Relaxed structures: P42/mnm MoO2(100) on Pm-3m FeNi3(110)

4 cells of MoO2(100) on 3 of FeNi3(110), with [010] along [1-10]; the film is strained by +0.9% and −2.9% in the plane and +0.7% along its normal. The learned potential PET-MAD placed the film on the substrate, for up to three pairs of terminations. DFT then relaxed up to 6 Å on each side of the interface, with the rest of the substrate held and the rest of the film rigid, and the same atoms of each slab alone.

The interface (15 Fe, 20 Mo, 45 Ni and 40 O atoms), relaxed in r2SCAN+rVV10:
120
Lattice="0 4.9563 0 -10.5138 0 0 0 0 38.4" pbc="T T F"
Ni -8.761 1.239 6.95
Ni -5.257 1.239 6.95
Ni -1.752 1.239 6.95
Ni -8.761 3.717 6.95
Ni -5.257 3.717 6.95
Ni -1.752 3.717 6.95
Fe -7.009 0 8.189
Fe -3.505 0 8.189
Fe 0 0 8.189
Ni -7.009 2.478 8.189
Ni -3.505 2.478 8.189
Ni 0 2.478 8.189
Ni -8.761 1.239 9.428
Ni -5.257 1.239 9.428
Ni -1.752 1.239 9.428
Ni -8.761 3.717 9.428
Ni -5.257 3.717 9.428
Ni -1.752 3.717 9.428
Ni -7.009 0 10.667
Ni -3.505 0 10.667
Ni 0 0 10.667
Fe -7.009 2.478 10.667
Fe -3.505 2.478 10.667
Fe 0 2.478 10.667
Ni -8.761 1.239 11.906
Ni -5.257 1.239 11.906
Ni -1.752 1.239 11.906
Ni -8.761 3.717 11.906
Ni -5.257 3.717 11.906
Ni -1.752 3.717 11.906
Fe -7.003 0.011 13.139
Fe -3.512 0.011 13.146
Fe -0.005 0.012 13.13
Ni -0.005 2.483 13.14
Ni -7.005 2.486 13.153
Ni -3.51 2.486 13.154
Ni -8.761 3.734 14.347
Ni -8.759 1.258 14.364
Ni -5.253 1.255 14.381
Ni -1.77 1.257 14.377
Ni -5.254 3.735 14.388
Ni -1.765 3.735 14.356
Ni -7.013 0.029 15.596
Ni -3.509 0.03 15.633
Ni -0.008 0.025 15.563
Fe -0.015 2.5 15.636
Fe -7.007 2.497 15.671
Fe -3.507 2.497 15.684
Ni -8.812 1.281 16.831
Ni -8.803 3.727 16.76
Ni -1.724 3.728 16.784
Ni -5.267 1.304 16.872
Ni -1.712 1.265 16.872
Ni -5.266 3.729 16.858
Fe -10.5 0.053 18.023
Fe -7.119 0.093 17.999
Fe -3.436 0.085 18.072
Ni -10.508 2.456 18.201
Ni -7.123 2.51 18.156
Ni -3.395 2.512 18.163
O -5.175 4.788 19.255
O -7.717 3.879 19.427
O -2.797 3.821 19.479
O -10.511 3.904 19.52
Mo -1.442 0.245 20.269
Mo -9.093 0.209 20.393
Mo -6.702 0.363 20.461
Mo -3.849 0.241 20.61
O -0.017 1.365 21.288
O -5.263 1.501 21.332
O -7.924 1.49 21.419
O -2.584 1.481 21.384
O -9.147 3.856 21.845
O -6.525 3.984 21.817
O -1.3 3.954 21.782
O -3.891 3.87 21.926
Mo -0.067 2.734 22.78
Mo -7.762 2.812 22.885
Mo -5.341 2.779 22.886
Mo -2.463 2.789 22.884
O -6.539 1.631 23.936
O -1.262 1.621 23.927
O -9.172 1.703 23.863
O -3.912 1.696 23.863
O -10.492 4.133 24.248
O -7.837 4.139 24.281
O -5.24 4.127 24.282
O -2.581 4.123 24.286
Mo -9.161 0.292 25.312
Mo -6.533 0.292 25.312
Mo -3.905 0.292 25.312
Mo -1.276 0.292 25.312
O -10.475 1.379 26.421
O -7.846 1.379 26.421
O -5.218 1.379 26.421
O -2.59 1.379 26.421
O -9.162 3.862 26.723
O -6.533 3.862 26.723
O -3.905 3.862 26.723
O -1.276 3.862 26.723
Mo -10.476 2.756 27.745
Mo -7.848 2.756 27.745
Mo -5.22 2.756 27.745
Mo -2.591 2.756 27.745
O -9.161 1.695 28.937
O -6.533 1.695 28.937
O -3.904 1.695 28.937
O -1.276 1.695 28.937
O -10.477 4.089 29.292
O -7.848 4.089 29.292
O -5.22 4.089 29.292
O -2.591 4.089 29.292
Mo -9.165 0.31 30.169
Mo -6.537 0.31 30.169
Mo -3.909 0.31 30.169
Mo -1.28 0.31 30.169
O -10.481 0.463 31.541
O -7.853 0.463 31.541
O -5.224 0.463 31.541
O -2.596 0.463 31.541

The strained slab of P42/mnm MoO2(100) alone (20 Mo and 40 O atoms), relaxed in r2SCAN+rVV10:
60
Lattice="0 4.9563 0 -10.5138 0 0 0 0 25.6" pbc="T T F"
O -7.851 0.1 6.642
O -5.274 0.103 6.64
O -2.594 0.1 6.642
O -0.017 0.103 6.64
Mo -9.191 0.399 7.969
Mo -6.562 0.364 8.037
Mo -3.934 0.399 7.969
Mo -1.305 0.364 8.037
O -10.499 1.666 8.716
O -7.882 1.665 8.716
O -5.242 1.666 8.716
O -2.625 1.665 8.716
O -6.562 3.953 9.309
O -1.306 3.953 9.309
O -9.19 4.054 9.258
O -3.933 4.054 9.258
Mo -10.394 2.869 10.384
Mo -7.986 2.869 10.384
Mo -5.137 2.869 10.384
Mo -2.729 2.869 10.384
O -6.561 1.764 11.334
O -1.304 1.764 11.334
O -9.191 1.683 11.402
O -3.934 1.683 11.402
O -10.492 4.202 11.755
O -7.889 4.201 11.755
O -5.236 4.201 11.755
O -2.632 4.201 11.755
Mo -9.191 0.362 12.817
Mo -6.562 0.362 12.817
Mo -3.934 0.362 12.817
Mo -1.305 0.362 12.817
O -10.504 1.448 13.926
O -7.876 1.448 13.926
O -5.247 1.448 13.926
O -2.619 1.448 13.926
O -9.191 3.932 14.228
O -6.563 3.932 14.228
O -3.934 3.932 14.228
O -1.306 3.932 14.228
Mo -10.506 2.825 15.25
Mo -7.877 2.825 15.25
Mo -5.249 2.825 15.25
Mo -2.62 2.825 15.25
O -9.19 1.764 16.442
O -6.562 1.764 16.442
O -3.933 1.764 16.442
O -1.305 1.764 16.442
O -10.506 4.158 16.797
O -7.878 4.158 16.797
O -5.249 4.158 16.797
O -2.621 4.158 16.797
Mo -9.195 0.38 17.674
Mo -6.566 0.38 17.674
Mo -3.938 0.38 17.674
Mo -1.309 0.38 17.674
O -10.51 0.533 19.047
O -7.882 0.533 19.047
O -5.253 0.533 19.047
O -2.625 0.533 19.047

The interface (15 Fe, 20 Mo, 45 Ni and 40 O atoms), relaxed in r2SCAN+rVV10:
120
Lattice="0 4.9563 0 -10.5138 0 0 0 0 38.4" pbc="T T F"
Ni -7.009 0 6.884
Ni -3.505 0 6.884
Ni 0 0 6.884
Fe -7.009 2.478 6.884
Fe -3.505 2.478 6.884
Fe 0 2.478 6.884
Ni -8.761 1.239 8.123
Ni -5.257 1.239 8.123
Ni -1.752 1.239 8.123
Ni -8.761 3.717 8.123
Ni -5.257 3.717 8.123
Ni -1.752 3.717 8.123
Fe -7.009 0 9.362
Fe -3.505 0 9.362
Fe 0 0 9.362
Ni -7.009 2.478 9.362
Ni -3.505 2.478 9.362
Ni 0 2.478 9.362
Ni -8.761 1.239 10.601
Ni -5.257 1.239 10.601
Ni -1.752 1.239 10.601
Ni -8.761 3.717 10.601
Ni -5.257 3.717 10.601
Ni -1.752 3.717 10.601
Ni -7.009 0 11.84
Ni -3.505 0 11.84
Ni 0 0 11.84
Fe -7.009 2.478 11.84
Fe -3.505 2.478 11.84
Fe 0 2.478 11.84
Ni -8.761 1.233 13.063
Ni -5.246 1.232 13.085
Ni -1.776 1.232 13.082
Ni -8.759 3.708 13.064
Ni -5.246 3.708 13.088
Ni -1.778 3.707 13.085
Ni -6.993 2.46 14.305
Ni -0.025 2.46 14.289
Fe -6.984 4.94 14.303
Fe -0.033 4.937 14.281
Ni -3.518 2.456 14.354
Fe -3.519 4.94 14.353
Ni -8.77 1.232 15.494
Ni -8.759 3.685 15.496
Ni -5.253 1.23 15.595
Ni -1.777 1.23 15.582
Ni -5.253 3.669 15.606
Ni -1.79 3.666 15.587
Ni -10.48 4.921 16.621
Ni -7.084 4.948 16.678
Fe -10.464 2.495 16.758
Fe -7.116 2.471 16.814
Ni -3.512 4.892 16.793
Fe -3.505 2.438 17.001
Ni -8.848 1.217 17.986
Ni -5.526 1.21 18.027
Ni -1.455 1.2 17.99
Ni -8.814 3.708 17.996
Ni -5.477 3.697 18.018
Ni -1.606 3.666 18.015
O -3.771 1.284 19.069
O -8.889 0.04 19.428
O -6.027 4.872 19.419
O -1.207 4.91 19.39
Mo -7.43 1.275 20.196
Mo -10.333 1.252 20.286
Mo -2.235 1.403 20.369
Mo -5.034 1.301 20.545
O -8.877 2.39 21.156
O -6.305 2.522 21.304
O -3.63 2.542 21.303
O -0.99 2.507 21.335
O -7.579 0.038 21.682
O -2.367 0.079 21.732
O -10.258 4.903 21.739
O -4.981 4.928 21.858
Mo -8.824 3.791 22.701
Mo -6.424 3.84 22.81
Mo -3.542 3.835 22.819
Mo -1.128 3.854 22.796
O -10.23 2.749 23.772
O -7.631 2.669 23.837
O -4.979 2.75 23.789
O -2.344 2.682 23.862
O -8.92 0.222 24.151
O -6.319 0.218 24.198
O -3.66 0.227 24.206
O -1.059 0.237 24.19
Mo -10.246 1.34 25.232
Mo -7.617 1.34 25.232
Mo -4.989 1.34 25.232
Mo -2.36 1.34 25.232
O -8.931 2.427 26.341
O -6.302 2.427 26.341
O -3.674 2.427 26.341
O -1.045 2.427 26.341
O -10.246 4.91 26.643
O -7.618 4.91 26.643
O -4.989 4.91 26.643
O -2.361 4.91 26.643
Mo -8.932 3.804 27.665
Mo -6.304 3.804 27.665
Mo -3.675 3.804 27.665
Mo -1.047 3.804 27.665
O -10.245 2.743 28.857
O -7.617 2.743 28.857
O -4.988 2.743 28.857
O -2.36 2.743 28.857
O -8.933 0.181 29.212
O -6.304 0.181 29.212
O -3.676 0.181 29.212
O -1.047 0.181 29.212
Mo -10.25 1.358 30.089
Mo -7.621 1.358 30.089
Mo -4.993 1.358 30.089
Mo -2.364 1.358 30.089
O -8.937 1.511 31.462
O -6.308 1.511 31.462
O -3.68 1.511 31.462
O -1.052 1.511 31.462
